Relaxed surfaces of BaZn2N2 (I41/amd)

Miller indices refer to the conventional cell with roughly a = 6.0 Å, c = 10.2 Å. A slab's termination, or an adsorbate's site, needn't be the most stable one. Unless it was free, the lattice is the bulk crystal's, which may come from another functional.

A (101) slab (12 Ba, 24 N and 24 Zn atoms), relaxed in r2SCAN with the first 20 atoms held:
60
Lattice="6.6186 0 0 -1.1717 10.7021 0 0 0 30.0131" pbc="T T F"
N 5.962 2.018 13.068
N 2.067 7.37 13.068
Ba 0.879 4.606 13.184
Ba 3.602 9.957 13.184
Zn 4.481 2.772 13.83
Zn 0.586 8.123 13.83
Ba 1.465 0.939 14.476
Ba 4.188 6.29 14.476
N 3 3.526 14.591
N -0.895 8.877 14.591
N -0.309 5.21 15.883
N 2.414 10.561 15.883
Zn 5.067 0.79 16.414
Zn -0.19 3.465 16.414
Zn 3.119 3.465 16.414
Zn 1.172 6.141 16.414
Zn -0.776 8.816 16.414
Zn 2.533 8.816 16.414
N -0.071 1.72 16.945
N 2.653 7.071 16.945
Ba 3.602 3.238 8.175
Ba -0.296 8.582 8.176
N 1.885 0.311 8.279
N 4.615 5.67 8.278
Zn 0.5 1.314 8.782
Zn 3.227 6.667 8.783
N 5.644 2.24 9.416
Ba 0.17 4.961 9.433
N 1.748 7.588 9.416
Ba 2.888 10.312 9.431
N 2.412 3.801 10.668
N 5.129 9.155 10.672
Zn 3.879 4.797 11.183
Zn -0.019 10.149 11.183
Zn 2.502 2.071 11.264
Zn 5.78 2.132 11.25
Zn 5.223 7.424 11.264
Zn 1.884 7.483 11.25
N 2.634 0.333 11.848
N 5.358 5.688 11.848
N 3.331 3.411 18.228
N -0.625 8.771 18.233
Ba 4.746 5.927 18.416
Ba 2.074 0.672 18.455
Zn 4.386 9.39 18.827
Zn 1.741 4.068 18.856
N 0.134 4.661 19.415
Ba 1.303 7.646 19.492
Ba 5.409 2.362 19.604
N 2.841 9.866 19.701
N 1.197 1.463 20.888
Zn 0.155 5.203 21.33
Zn 3.652 9.806 21.336
N 5.116 6.187 21.53
Zn 1.699 3.02 21.669
Zn 0.567 0.164 21.964
Zn 3.499 5.437 21.966
N 1.845 4.776 22.2
Zn 5.131 7.83 22.307
N 4.896 9.6 22.697

A (001) slab (12 Ba, 24 N and 24 Zn atoms), relaxed in r2SCAN:
60
Lattice="8.4913 0 0 0 8.4913 0 0 0 31.0323" pbc="T T F"
Ba 7.43 7.43 7.869
N 5.626 0.742 8.261
N 0.742 5.627 8.261
Zn 6.417 2.029 9.238
Zn 8.443 4.34 9.238
Zn 2.029 6.417 9.239
Zn 4.34 8.442 9.239
N 7.43 3.184 10.233
N 3.184 7.43 10.235
Ba 1.237 1.236 10.511
Ba 5.131 5.132 10.511
N 7.43 7.43 10.531
N 3.184 3.184 10.941
Zn 8.48 6.378 11.594
Zn 6.38 8.482 11.594
Zn 4.283 2.087 11.877
Zn 2.086 4.281 11.877
N 5.396 0.976 12.79
N 0.972 5.392 12.79
Ba 7.43 3.184 12.995
Ba 3.184 7.43 12.996
N 1.062 1.059 13.159
N 5.306 5.31 13.159
Zn 2.128 2.127 14.202
Zn 4.24 4.241 14.202
Zn 6.383 6.384 14.189
Zn 8.477 8.476 14.189
N 3.184 3.184 15.258
N 7.43 7.43 15.266
Ba 5.326 1.061 15.516
Ba 1.042 5.307 15.516
N 7.43 3.184 15.766
N 3.184 7.43 15.774
Zn 8.477 2.138 16.844
Zn 6.383 4.23 16.844
Zn 4.24 6.373 16.83
Zn 2.128 8.487 16.83
N 1.062 1.064 17.873
N 5.306 5.304 17.873
Ba 3.184 3.184 18.036
Ba 7.43 7.43 18.037
N 5.396 1.147 18.242
N 0.972 5.222 18.242
Zn 4.283 0.036 19.155
Zn 2.086 6.333 19.155
Zn 6.38 2.133 19.438
Zn 8.48 4.236 19.438
N 3.184 7.43 20.091
Ba 1.237 0.887 20.522
N 7.43 3.184 20.501
Ba 5.131 5.482 20.522
N 3.184 3.184 20.797
N 7.43 7.43 20.799
Zn 6.417 0.094 21.794
Zn 4.34 2.172 21.793
Zn 2.029 4.197 21.793
Zn 8.443 6.274 21.794
N 5.626 1.381 22.771
N 0.742 4.987 22.771
Ba 7.43 3.184 23.163

A (112) slab (8 Ba, 16 N and 16 Zn atoms), relaxed in r2SCAN with the first 16 atoms held:
40
Lattice="6.6186 0 0 0 8.4913 0 0 0 28.8281" pbc="T T F"
N 5.376 1.061 12.64
N 2.067 3.184 12.64
Zn 3.895 0 12.786
Zn 0.586 4.246 12.786
N 5.723 5.307 12.931
N 2.414 7.43 12.931
Ba 0.879 1.061 14.414
Ba 4.188 3.184 14.414
Zn 2.533 6.368 14.414
Zn 5.843 6.368 14.414
N 2.653 5.307 15.897
N 5.962 7.43 15.897
Zn 4.481 0 16.043
Zn 1.172 4.246 16.043
N 3 1.061 16.188
N 6.309 3.184 16.188
Ba 2.591 2.995 8.048
N 0.782 4.838 8.427
Zn 6.096 6.18 8.497
Zn 6.094 3.785 9.16
N 4.884 7.169 9.435
Zn 3.568 8.418 9.455
N 2.063 0.961 9.721
N 4.516 3.163 9.789
Ba 0.364 7.752 11.106
Zn 2.129 2.101 11.169
Zn 4.994 2.07 11.158
Ba 3.693 5.395 11.199
Ba 1.393 7.584 17.45
Zn 3.142 2.126 17.644
Zn 6.347 2.109 17.687
Ba 4.918 5.217 18.001
N 6.501 0.927 19.071
N 3.141 3.178 19.112
Zn 1.758 4.36 19.083
N 0.668 5.756 19.456
Zn 4.892 0.196 19.557
N 3.236 8.073 20.005
Zn 2.095 6.678 20.213
Ba 1.783 1.563 20.725

A (102) slab (24 Ba, 48 N and 48 Zn atoms), relaxed in r2SCAN with the first 56 atoms held:
120
Lattice="12.0085 0 0 0 15.7266 0 0 0 27.6039" pbc="T T F"
N 1.501 1.007 11.777
N 7.505 1.007 11.777
N 1.501 4.938 11.777
N 7.505 4.938 11.777
Ba 4.503 1.153 11.95
Ba 10.507 1.153 11.95
Zn 4.503 7.05 11.95
Zn 10.507 7.05 11.95
Ba 4.503 12.948 11.95
Ba 10.507 12.948 11.95
Zn 1.501 14.914 11.95
Zn 7.505 14.914 11.95
N 1.501 9.162 12.123
N 7.505 9.162 12.123
N 1.501 13.094 12.123
N 7.505 13.094 12.123
Zn 0 9.836 12.919
Zn 3.002 9.836 12.919
Zn 6.004 9.836 12.919
Zn 9.006 9.836 12.919
N 4.503 6.578 13.716
N 10.507 6.578 13.716
N 4.503 10.509 13.716
N 10.507 10.509 13.716
Ba 1.501 2.792 13.888
Ba 7.505 2.792 13.888
Zn 4.503 4.758 13.888
Zn 10.507 4.758 13.888
Ba 1.501 6.724 13.888
Ba 7.505 6.724 13.888
Zn 1.501 12.621 13.888
Zn 7.505 12.621 13.888
N 4.503 2.938 14.061
N 10.507 2.938 14.061
N 4.503 14.733 14.061
N 10.507 14.733 14.061
Zn 0 15.407 14.858
Zn 3.002 15.407 14.858
Zn 6.004 15.407 14.858
Zn 9.006 15.407 14.858
N 1.501 0.354 15.654
N 7.505 0.354 15.654
N 1.501 12.148 15.654
N 7.505 12.148 15.654
Zn 4.503 2.466 15.827
Zn 10.507 2.466 15.827
Ba 4.503 8.363 15.827
Ba 10.507 8.363 15.827
Zn 1.501 10.329 15.827
Zn 7.505 10.329 15.827
Ba 4.503 12.295 15.827
Ba 10.507 12.295 15.827
N 1.501 4.578 16
N 7.505 4.578 16
N 1.501 8.509 16
N 7.505 8.509 16
Ba 4.582 1.897 8.073
Ba 10.586 1.901 8.072
N 1.944 5.698 8.149
Zn 1.617 3.94 8.208
Zn 7.617 3.943 8.208
N 7.956 5.698 8.151
Ba 4.481 5.884 8.182
Ba 10.49 5.88 8.184
N 1.359 2.142 8.302
N 7.359 2.144 8.303
N 1.524 13.702 8.683
N 7.532 13.703 8.678
Zn 3.001 14.645 9.05
Zn 9.007 14.647 9.05
Zn 0.04 14.634 9.054
Zn 6.046 14.632 9.052
N 4.527 15.517 9.553
N 10.53 15.522 9.555
Ba 1.478 11.472 9.909
Ba 7.489 11.474 9.911
Zn 1.478 1.547 10.021
Zn 7.484 1.547 10.021
N 4.51 3.671 10.067
N 10.516 3.663 10.073
Ba 1.497 7.337 10.118
Ba 7.502 7.341 10.12
Zn 4.551 9.36 10.133
Zn 10.554 9.362 10.136
N 4.658 11.132 10.127
N 10.661 11.133 10.134
N 4.494 7.512 10.169
N 10.498 7.513 10.171
Zn 0.022 4.26 10.92
Zn 2.97 4.293 10.867
Zn 6.025 4.267 10.917
Zn 8.972 4.292 10.861
Zn 3.023 5.317 16.715
Zn 5.98 5.3 16.719
Zn 9.021 5.337 16.717
Zn 11.985 5.306 16.716
N 4.506 6.2 17.197
N 10.515 6.211 17.199
N 10.36 1.865 17.542
N 4.366 2 17.576
Ba 1.599 2.31 17.626
Ba 7.589 2.296 17.612
Ba 1.769 13.792 17.644
Zn 10.684 0.099 17.737
Ba 7.475 13.887 17.666
Zn 4.58 0.216 17.772
Zn 1.23 8.593 17.819
Zn 7.108 8.572 17.846
N 11.047 14.05 17.938
N 4.678 14.153 17.887
N 4.113 11.037 18.445
Zn 5.881 10.263 18.975
Zn 4.966 12.707 19.097
Zn 2.668 10.268 19.181
Zn 10.652 12.879 19.244
N 6.762 11.977 19.42
N 1.134 9.294 19.529
Zn 11.623 10.241 19.819
Zn 8.404 11.46 19.944
N 10.227 11.358 20.159

A (102) slab (24 Ba, 48 N and 48 Zn atoms), relaxed in r2SCAN with the first 56 atoms held:
120
Lattice="12.0085 0 0 0 15.7266 0 0 0 27.6039" pbc="T T F"
N 1.501 1.007 11.777
N 7.505 1.007 11.777
N 1.501 4.938 11.777
N 7.505 4.938 11.777
Ba 4.503 1.153 11.95
Ba 10.507 1.153 11.95
Zn 4.503 7.05 11.95
Zn 10.507 7.05 11.95
Ba 4.503 12.948 11.95
Ba 10.507 12.948 11.95
Zn 1.501 14.914 11.95
Zn 7.505 14.914 11.95
N 1.501 9.162 12.123
N 7.505 9.162 12.123
N 1.501 13.094 12.123
N 7.505 13.094 12.123
Zn 0 9.836 12.919
Zn 3.002 9.836 12.919
Zn 6.004 9.836 12.919
Zn 9.006 9.836 12.919
N 4.503 6.578 13.716
N 10.507 6.578 13.716
N 4.503 10.509 13.716
N 10.507 10.509 13.716
Ba 1.501 2.792 13.888
Ba 7.505 2.792 13.888
Zn 4.503 4.758 13.888
Zn 10.507 4.758 13.888
Ba 1.501 6.724 13.888
Ba 7.505 6.724 13.888
Zn 1.501 12.621 13.888
Zn 7.505 12.621 13.888
N 4.503 2.938 14.061
N 10.507 2.938 14.061
N 4.503 14.733 14.061
N 10.507 14.733 14.061
Zn 0 15.407 14.858
Zn 3.002 15.407 14.858
Zn 6.004 15.407 14.858
Zn 9.006 15.407 14.858
N 1.501 0.354 15.654
N 7.505 0.354 15.654
N 1.501 12.148 15.654
N 7.505 12.148 15.654
Zn 4.503 2.466 15.827
Zn 10.507 2.466 15.827
Ba 4.503 8.363 15.827
Ba 10.507 8.363 15.827
Zn 1.501 10.329 15.827
Zn 7.505 10.329 15.827
Ba 4.503 12.295 15.827
Ba 10.507 12.295 15.827
N 1.501 4.578 16
N 7.505 4.578 16
N 1.501 8.509 16
N 7.505 8.509 16
Ba 4.58 1.897 8.071
Ba 10.583 1.896 8.072
Zn 1.611 3.934 8.208
Zn 7.618 3.934 8.209
N 1.945 5.691 8.162
N 7.956 5.69 8.163
Ba 4.485 5.875 8.176
Ba 10.495 5.875 8.176
N 1.349 2.135 8.301
N 7.355 2.136 8.301
N 1.519 13.698 8.682
N 7.525 13.697 8.679
Zn 2.995 14.645 9.048
Zn 6.041 14.632 9.049
Zn 9 14.645 9.05
Zn 0.036 14.633 9.053
N 4.522 15.514 9.553
N 10.525 15.515 9.559
Ba 1.498 11.474 9.907
Ba 7.504 11.475 9.91
Zn 1.476 1.545 10.02
Zn 7.482 1.545 10.02
N 4.511 3.665 10.069
N 10.515 3.659 10.073
Ba 1.497 7.335 10.114
Ba 7.499 7.334 10.115
Zn 4.522 9.348 10.136
Zn 10.527 9.347 10.138
N 4.559 11.123 10.141
N 4.5 7.501 10.167
N 10.506 7.5 10.168
N 10.567 11.122 10.15
Zn 0.023 4.262 10.917
Zn 2.967 4.294 10.858
Zn 6.025 4.264 10.917
Zn 8.97 4.293 10.857
Zn 3.023 5.319 16.715
Zn 5.98 5.299 16.719
Zn 9.021 5.336 16.717
Zn 11.985 5.307 16.716
N 4.507 6.2 17.2
N 10.514 6.212 17.2
N 10.36 1.867 17.543
N 4.367 1.994 17.575
Ba 1.601 2.313 17.625
Ba 7.588 2.297 17.611
Ba 1.764 13.804 17.636
Zn 10.683 0.101 17.737
Ba 7.479 13.888 17.664
Zn 4.582 0.211 17.775
Zn 1.232 8.594 17.819
Zn 7.117 8.559 17.846
N 4.68 14.147 17.89
N 11.043 14.051 17.935
N 4.128 11.022 18.441
Zn 5.894 10.258 18.975
Zn 4.973 12.697 19.093
Zn 2.678 10.262 19.178
Zn 10.657 12.882 19.246
N 6.773 11.971 19.417
N 1.141 9.295 19.528
Zn 11.631 10.244 19.822
Zn 8.415 11.46 19.945
N 10.238 11.362 20.165
